Relaxed surfaces of TiTaO4 (I-4m2)

Miller indices refer to the conventional cell with roughly a = 3.9 Å, c = 9.8 Å. A slab's termination, or an adsorbate's site, needn't be the most stable one. Unless it was free, the lattice is the bulk crystal's, which may come from another functional.

A (101) slab (12 O, 3 Ta and 3 Ti atoms, net moment 2 μB), relaxed in PBEsol with the first 6 atoms held:
18
Lattice="3.9107 0 0 -1.9554 5.16 0 0 0 24.5747" pbc="T T F"
O 1.955 0.305 11.069
Ti 1.955 2.196 11.843
O 0 2.556 11.991
O 1.955 4.087 12.618
Ta 0 4.406 12.748
O 1.955 1.095 13.506
O 1.955 1.875 7.552
O 0 4.022 8.248
Ti 1.955 3.529 8.372
O 0 0.364 8.985
Ta 1.955 0.686 9.047
O 1.955 2.579 9.934
O 0 3.643 14.607
Ti 1.955 0.339 15.513
O 0 0.69 15.7
Ta 0 2.708 16.218
O 1.955 2.264 16.324
O 0 4.297 17.157

A (103) slab (20 O, 5 Ta and 5 Ti atoms, net moment 1.4 μB), relaxed in PBEsol with the first 10 atoms held:
30
Lattice="3.9107 0 0 -1.9554 7.5639 0 0 0 26.6271" pbc="T T F"
O 1.955 5.821 11.504
Ta 0 6.038 11.771
Ti 1.955 1.498 12.388
O 0 1.744 12.689
O 0 4.739 13.272
O 0 7.3 13.321
O 1.955 2.788 13.973
Ta 0 3.005 14.239
Ti 0 6.029 14.857
O 1.955 6.275 15.158
O 1.955 0.349 7.574
Ti 1.955 7.537 7.946
O 1.955 3.24 8.46
O 1.955 6.001 8.697
Ta 1.955 1.513 9.266
O 0 1.36 9.356
Ti 1.955 4.428 9.865
O 0 4.744 10.263
O 1.955 0.217 10.851
O 1.955 2.782 10.955
O 0 1.651 15.654
O 0 4.273 15.758
O 0 7.276 16.464
Ta 0 0.022 16.783
Ti 0 2.976 17.334
O 1.955 3.047 17.281
O 1.955 6.07 18.109
O 0 1.264 18.18
Ta 1.955 4.37 18.73
O 0 4.076 19.09

A (100) slab (24 O, 6 Ta and 6 Ti atoms, net moment 1.9 μB), relaxed in PBEsol with the first 12 atoms held:
36
Lattice="3.9107 0 0 0 9.5503 0 0 0 24.6768" pbc="T T F"
Ti 0 0 11.361
O 1.955 0.389 11.361
O 0 2.044 11.361
Ta 1.955 2.388 11.361
O 1.955 4.386 11.361
O 0 7.507 11.361
O 1.955 2.732 13.316
Ti 1.955 4.775 13.316
O 0 5.164 13.316
O 1.955 6.819 13.316
Ta 0 7.163 13.316
O 0 9.161 13.316
O 1.955 0.382 7.218
O 0 2.082 7.203
O 1.955 4.306 7.52
O 0 7.663 7.533
Ti 0 0.006 7.641
Ta 1.955 2.409 7.573
Ti 1.955 4.938 9.31
Ta 0 7.069 9.315
O 1.955 2.591 9.409
O 0 5.066 9.442
O 0 9.29 9.436
O 1.955 6.926 9.523
O 1.955 0.291 15.235
O 0 2.151 15.154
O 1.955 4.514 15.241
O 0 7.366 15.268
Ti 0 0.163 15.366
Ta 1.955 2.294 15.362
Ti 1.955 4.781 17.036
O 1.955 2.888 17.143
Ta 0 7.184 17.104
O 0 9.081 17.156
O 0 5.157 17.459
O 1.955 6.857 17.474

A (102) slab (28 O, 7 Ta and 7 Ti atoms, net moment 2.4 μB), relaxed in PBEsol with the first 20 atoms held:
42
Lattice="3.9107 0 0 0 12.3444 0 0 0 25.4894" pbc="T T F"
Ta 0 6.78 10.476
Ti 0 9.866 10.476
O 1.955 0.874 10.694
O 1.955 10.167 10.722
O 0 8.327 11.742
O 0 11.447 11.77
Ti 1.955 2.455 11.988
Ta 1.955 11.714 11.988
O 0 2.756 12.235
O 0 5.808 12.206
O 1.955 0.916 13.255
O 1.955 4.036 13.283
Ta 0 4.303 13.501
Ti 0 7.389 13.501
O 1.955 7.689 13.747
O 1.955 10.741 13.719
O 0 5.849 14.768
O 0 8.97 14.796
Ta 1.955 9.236 15.014
Ti 1.955 12.322 15.014
O 1.955 0.372 7.448
O 1.955 3.427 7.81
Ti 0 0.09 7.897
Ta 1.955 1.803 8.884
O 0 1.75 8.969
O 0 11.104 8.979
Ti 1.955 4.723 9.09
O 0 5.239 9.147
O 0 8.331 9.361
O 1.955 3.437 10.339
O 1.955 6.44 10.267
O 0 3.241 15.16
O 0 0.291 15.256
O 1.955 10.816 16.118
O 1.955 1.485 16.429
Ta 0 1.941 16.472
Ti 0 4.901 16.583
O 1.955 4.883 16.567
O 1.955 8.111 16.656
Ta 1.955 6.557 17.613
O 0 3.264 17.757
O 0 6.346 18.016
